Relaxed surfaces of BaLaPd2 (Amm2)

Miller indices refer to the conventional cell with roughly a = 4.7 Å, b = 4.2 Å, c = 11.4 Å. A slab's termination, or an adsorbate's site, needn't be the most stable one. Unless it was free, the lattice is the bulk crystal's, which may come from another functional.

A (001) slab (3 Ba, 3 La and 6 Pd atoms), relaxed in r2SCAN with the first 4 atoms held:
12
Lattice="4.1143 0 0 0 4.5644 0 0 0 31.1233" pbc="T T F"
Ba 2.057 0 13.958
Pd 0 2.282 14.922
Pd 0 0 16.733
La 2.057 2.282 17.165
Ba 0 0 7.847
Pd 2.057 2.282 8.975
Pd 2.057 0 10.647
La 0 2.282 11.123
Ba 0 0 20.019
Pd 2.057 2.282 20.982
Pd 2.057 0 22.765
La 0 2.282 23.208

A (115) slab (7 Ba, 7 La and 14 Pd atoms), relaxed in r2SCAN with the first 10 atoms held:
28
Lattice="6.145 0 0 0.7417 9.7504 0 0 0 28.7561" pbc="T T F"
Pd 4.45 4.425 12.453
Pd 2.755 6.748 12.923
La 5.827 7.016 13.261
Ba 4.768 1.432 13.596
Pd 1.695 2.031 14.352
Pd 6.145 4.353 14.821
La 3.073 4.622 15.16
Ba 2.755 8.788 15.495
Pd 5.827 9.387 16.25
Pd 3.39 1.959 16.72
Ba 0.874 8.779 7.839
Pd 3.875 9.396 8.809
Pd 1.201 1.613 9.338
La 4.459 1.916 9.735
Ba 4.149 6.267 9.708
Pd 1.109 7.005 10.607
Pd 5.518 9.137 11.077
La 2.443 9.456 11.499
Ba 1.335 3.894 11.61
Ba 6.04 6.378 17.144
La 0.423 2.321 17.182
Pd 2.953 6.685 17.923
Pd 1.42 9.291 18.515
La 4.474 9.434 18.847
Pd 0.527 4.707 19.54
Ba 3.541 3.881 19.587
Pd 4.73 6.919 20.116
La 1.537 7.272 20.409

A (015) slab (7 Ba, 7 La and 14 Pd atoms), relaxed in r2SCAN with the first 10 atoms held:
28
Lattice="4.5644 0 0 0 11.9372 0 0 0 29.8883" pbc="T T F"
Ba 0 11.01 12.289
La 2.282 4.246 12.965
Pd 0 2.254 13.636
Pd 2.282 9.727 14.164
Ba 0 7.465 14.377
La 2.282 0.701 15.053
Pd 0 10.646 15.724
Pd 2.282 6.182 16.252
Ba 0 3.92 16.465
La 2.282 9.093 17.141
Ba 0 6.134 7.959
Pd 2.282 8.294 8.168
La 2.282 10.953 8.784
Pd 0 9.322 9.463
Pd 2.282 4.987 10.031
Ba 0 2.583 10.126
La 2.282 7.731 10.957
Pd 0 5.72 11.545
Pd 2.282 1.358 12.034
Pd 0 7.121 17.911
Pd 2.282 2.612 18.214
Ba 0 0.363 18.338
La 2.282 5.483 19.144
Pd 0 3.5 19.813
Pd 2.282 10.852 19.976
Ba 0 8.906 20.819
La 2.282 1.944 21.141
Pd 0 0.196 21.336
